Relaxed structures from a DFT study of a vacancy of Zn next to interstitial H in InGaZnO4 (P2/m)

They can include metastable forms and reference structures, such as a clean host or a free molecule. Learned potentials proposed many of the starting structures, and made any amorphous part.

A periodic cell (Ga24HIn24O96Zn23, charge -1), relaxed in HSE06:
168
Lattice="-6.6269 -7.6318 8.5523 -6.6422 7.5823 -8.6074 -3.3892 -9.5682 -8.6349" pbc="T T T"
O -9.942 -1.937 -14.753
O -13.364 -5.819 -12.825
O -6.694 -5.791 -12.794
O -8.308 -2.952 -12.826
O -11.68 -2.94 -12.75
O -10.001 -5.789 -12.696
O -8.307 2.829 -12.66
In -9.999 -1.97 -11.853
In -11.678 -4.83 -11.733
In -8.358 -4.818 -11.706
In -6.698 -1.968 -11.693
In -8.349 0.89 -11.697
O -11.704 -6.743 -10.707
O -6.714 -3.881 -10.67
O -8.386 -1.037 -10.713
O -8.365 -6.725 -10.573
O -10.015 -3.858 -10.604
Zn -5.018 -6.752 -8.669
Zn -11.681 -6.731 -8.718
Ga -10.023 -3.873 -8.672
Zn -6.69 -3.865 -8.689
Zn -8.347 -1.013 -8.737
Ga -13.373 -9.619 -8.635
Ga -6.713 -9.604 -8.615
Ga -8.371 -6.734 -8.629
Ga -5.035 -1.007 -8.596
Ga -6.689 1.85 -8.593
O -13.384 -7.728 -8.471
O -6.769 -7.713 -8.438
O -8.419 -4.847 -8.434
O -10.061 -1.998 -8.411
O -6.729 3.727 -8.404
O -9.974 -7.652 -8.33
O -11.616 -4.788 -8.326
O -4.987 -4.778 -8.296
O -6.642 -1.92 -8.3
O -8.286 0.915 -8.295
O -13.346 -9.6 -6.467
O -14.984 -6.755 -6.464
O -8.395 -6.738 -6.469
O -6.763 -9.584 -6.444
O -9.956 -9.543 -6.36
O -11.591 -6.68 -6.363
O -10.035 -3.89 -6.449
O -3.404 -3.874 -6.434
O -11.684 -1.036 -6.424
O -5.056 -1.019 -6.436
O -6.706 1.827 -6.437
O -8.349 4.663 -6.413
Ga -14.982 -10.537 -6.307
Ga -3.343 -7.66 -6.252
O -4.988 -6.667 -6.32
O -13.238 -3.822 -6.334
O -6.62 -3.816 -6.341
O -8.265 -0.968 -6.324
O -9.926 1.871 -6.319
O -4.925 4.74 -6.291
Ga -8.343 -10.519 -6.167
Zn -4.997 -10.498 -6.223
Ga -9.989 -7.663 -6.162
Ga -11.63 -4.803 -6.155
Zn -11.672 -10.54 -6.096
Zn -13.305 -7.682 -6.089
Zn -6.686 -7.66 -6.077
Zn -8.336 -4.806 -6.072
Ga -5.007 -4.798 -6.143
Zn -9.979 -1.959 -6.079
Ga -6.658 -1.938 -6.137
Zn -3.348 -1.939 -6.052
Ga -8.306 0.909 -6.133
Zn -4.994 0.92 -6.044
Zn -6.64 3.772 -6.048
O -8.363 -10.533 -4.22
O -9.997 -7.671 -4.216
O -3.361 -7.596 -4.22
O -11.646 -4.817 -4.205
O -5.018 -4.782 -4.193
O -13.294 -1.928 -4.168
O -6.66 -1.944 -4.19
O -8.317 0.912 -4.186
O -9.998 -13.371 -4.112
O -11.631 -10.532 -4.107
O -13.275 -7.668 -4.102
O -6.668 -7.641 -4.088
O -8.302 -4.798 -4.081
O -9.941 -1.952 -4.081
O -3.336 -1.923 -4.065
O -4.965 0.938 -4.059
O -11.642 0.89 -4.032
In -11.672 -12.441 -3.106
In -8.35 -12.426 -3.1
In -9.999 -9.579 -3.1
In -6.673 -9.572 -3.127
In -11.648 -6.728 -3.091
In -8.327 -6.718 -3.086
In -5.004 -6.705 -3.104
In -13.298 -3.874 -3.081
In -9.974 -3.868 -3.082
In -6.661 -3.85 -3.068
In -3.352 -3.841 -3.061
In -11.594 -1.026 -3.062
In -8.305 -0.994 -3.071
In -5.002 -0.98 -3.061
In -9.962 1.863 -3.055
In -6.643 1.88 -3.06
In -1.711 -0.99 -3.028
In -3.325 1.887 -3.037
O -11.696 -14.364 -2.114
O -6.705 -11.481 -2.105
O -8.349 -8.64 -2.096
O -10 -5.786 -2.086
O -3.374 -5.75 -2.067
O -11.648 -2.931 -2.084
O -5.022 -2.895 -2.058
O -6.669 -0.038 -2.069
O -8.359 -14.329 -1.985
O -10 -11.485 -1.978
O -11.649 -8.636 -1.982
O -5.003 -8.618 -2
O -13.305 -5.784 -1.983
O -6.659 -5.756 -1.959
O -8.31 -2.902 -1.954
O -9.957 -0.047 -1.961
O -1.689 -2.877 -1.936
O -3.335 -0.019 -1.943
Zn -6.678 -11.459 -0.122
Zn -8.322 -8.622 -0.113
Ga -5.021 -8.615 -0.072
Zn -9.973 -5.766 -0.099
Zn -3.349 -5.747 -0.085
Zn -11.643 -2.875 -0.085
Zn -4.987 -2.88 -0.068
Zn -6.645 -0.023 -0.076
Ga -8.37 -14.351 -0.026
Ga -10.007 -11.5 -0.035
Ga -6.67 -5.763 -0.02
Ga -8.328 -2.901 -0.005
Ga -1.698 -2.862 0.023
O -8.381 -12.447 0.162
O -10.044 -9.607 0.169
O -11.696 -6.754 0.164
O -5.066 -6.745 0.182
O -6.712 -3.884 0.194
O -8.348 -1.021 0.18
O -1.791 -1.035 0.242
O -9.953 -15.206 0.307
O -6.611 -9.525 0.285
O -8.265 -6.688 0.292
O -9.919 -3.84 0.29
O -3.293 -3.823 0.321
O -11.513 -0.998 0.334
O -4.948 -0.942 0.312
O -8.342 -2.912 2.147
O -6.686 -5.772 2.165
O -8.247 -8.576 2.265
O -9.886 -5.733 2.268
O -4.918 -2.837 2.269
Ga -9.941 -3.84 2.446
Zn -8.315 -12.416 2.51
Ga -6.631 -9.532 2.474
Ga -8.277 -6.698 2.471
Zn -6.634 -3.827 2.535
Ga -3.308 -3.819 2.471
Zn -4.991 -6.696 2.569
O -8.262 -6.717 4.431
In -6.632 -5.695 5.548
O -6.667 -7.657 6.605
H -6.686 -7.67 7.578
